Relaxed point defects in Hf3N (R-3c)

Each is one defect in a periodic cell, named by the atoms that it adds and removes. Nearby atoms may have rearranged, and its site needn't be the most stable one. Unless it was free, the lattice is the bulk crystal's, which may come from another functional.

One N vacancy (Hf36N11), relaxed in r2SCAN:
47
Lattice="2.7805 8.0267 -5.1782 8.3416 1.6053 5.1782 8.3416 -1.6053 -5.1782" pbc="T T T"
N 8.356 4.822 -7.771
Hf 10.251 1.596 -6.472
Hf 7.38 3.279 -6.473
Hf 10.161 4.76 -6.463
Hf 7.489 6.426 -6.473
Hf 13.049 6.416 -6.463
N 5.561 3.211 -5.178
N 11.13 3.216 -5.183
N 8.346 8.023 -5.173
Hf 9.259 0.028 -3.907
Hf 6.524 1.642 -3.89
Hf 12.087 1.668 -3.882
Hf 9.309 3.145 -3.89
Hf 14.867 3.158 -3.877
Hf 6.413 4.812 -3.886
Hf 11.986 4.821 -3.88
Hf 3.739 6.416 -3.905
Hf 9.3 6.482 -3.882
Hf 14.866 6.49 -3.881
Hf 6.508 7.973 -3.885
Hf 12.072 7.965 -3.896
Hf 17.593 8.002 -3.905
N 8.339 1.597 -2.595
N 13.913 1.603 -2.583
N 5.551 6.424 -2.595
N 11.125 6.429 -2.583
Hf 1.871 0.025 -1.273
Hf 7.392 0.062 -1.282
Hf 12.956 0.053 -1.293
Hf 4.598 1.537 -1.297
Hf 10.164 1.545 -1.297
Hf 15.725 1.61 -1.273
Hf 7.477 3.206 -1.298
Hf 13.05 3.214 -1.292
Hf 4.597 4.869 -1.301
Hf 10.155 4.882 -1.288
Hf 7.377 6.358 -1.296
Hf 12.94 6.385 -1.288
Hf 10.205 7.999 -1.271
N 11.118 0.003 -0.005
N 8.334 4.811 0.005
Hf 6.415 1.611 1.285
Hf 11.975 1.6 1.295
Hf 9.302 3.267 1.285
Hf 12.084 4.748 1.295
Hf 9.213 6.431 1.294
N 11.108 3.205 2.593
